Relaxed structures: C2/m TiO(20-1) on Pm-3m RuAl(100)

1 cell of TiO(20-1) on 3 of RuAl(100), with [010] along [011]; the film is strained by +2.0% and +0.7% in the plane and −0.7% along its normal. The learned potential PET-MAD placed the film on the substrate, for up to three pairs of terminations. DFT then relaxed up to 6 Å on each side of the interface, with the rest of the substrate held and the rest of the film rigid, and the same atoms of each slab alone.

The interface (12 Al, 15 O, 12 Ru and 15 Ti atoms), relaxed in r2SCAN+rVV10:
54
Lattice="2.9786 2.9786 0 -5.9573 2.9786 0 0 0 35.84" pbc="T T F"
Al -1.488 1.49 6.825
Al 1.49 1.49 6.825
Al -1.488 4.469 6.825
Ru -2.978 2.977 8.091
Ru 0.001 2.977 8.091
Ru -2.978 5.956 8.091
Al -1.488 1.489 9.649
Al -4.467 4.468 9.649
Al -1.488 4.468 9.649
Ru 0 0 11.098
Ru -2.978 2.978 11.098
Ru 0 2.978 11.098
Al -1.492 1.492 12.589
Al 1.488 1.49 12.589
Al -1.49 4.468 12.589
Ru -0.005 0.003 14.103
Ru -2.988 2.986 14.084
Ru 0.002 2.974 14.085
Al -1.486 1.484 15.547
Al -1.502 4.477 15.539
Al 1.485 1.491 15.564
Ru -2.986 2.981 16.983
Ru -0.006 2.983 16.997
Ru -0.007 0.003 17.232
Ti 1.451 1.524 18.705
Ti -1.45 4.424 18.69
Ti -1.521 1.517 18.753
O -3.004 3.001 19.068
O 0.007 2.966 19.073
Ti -0.079 0.072 20.745
O -4.383 4.378 20.831
O -1.57 4.544 20.823
O -1.478 1.473 20.851
Ti -2.883 2.877 21.101
O -2.958 5.929 22.833
Ti -1.468 1.465 22.876
Ti -4.407 4.399 22.918
Ti -1.454 4.428 22.899
O 0.057 2.918 22.956
Ti -2.974 2.969 24.795
O -1.464 1.465 24.926
O -4.416 4.4 24.918
O -1.399 4.372 24.918
Ti 0.111 2.866 25.054
O -2.941 2.938 26.898
Ti -1.468 1.457 26.99
Ti -4.433 4.424 26.973
Ti -1.393 4.365 26.983
O -2.914 5.885 26.991
Ti -0.037 3.013 28.889
Ti -2.816 5.764 28.945
O -1.31 1.297 29.031
O 1.46 1.51 29.044
O -1.447 4.416 29.021

The strained slab of C2/m TiO(20-1) alone (15 O and 15 Ti atoms), relaxed in r2SCAN+rVV10:
30
Lattice="2.9786 2.9786 0 -5.9573 2.9786 0 0 0 24" pbc="T T F"
O -3.05 3.042 6.807
O -0.015 2.982 6.755
Ti 1.42 1.546 7.128
Ti -1.516 4.482 7.116
Ti -1.532 1.522 7.154
Ti -0.083 0.072 8.914
Ti -2.953 2.941 8.979
O -1.518 1.505 9.082
O -4.45 4.439 9.107
O -1.534 4.501 9.076
O 2.969 2.977 11.036
Ti -1.523 1.511 11.087
Ti -4.443 4.432 11.131
Ti -1.485 4.452 11.099
O 0.013 2.955 11.158
Ti -3.018 3.008 12.999
O -1.509 1.505 13.13
O -4.461 4.44 13.122
O -1.444 4.412 13.121
Ti 0.067 2.906 13.258
O -2.986 2.978 15.102
Ti -1.512 1.497 15.194
Ti 1.48 1.485 15.177
Ti -1.437 4.405 15.187
O -2.958 5.925 15.195
Ti -0.082 3.053 17.093
Ti -2.86 5.804 17.149
O -1.354 1.337 17.235
O 1.415 1.55 17.248
O -1.492 4.456 17.226
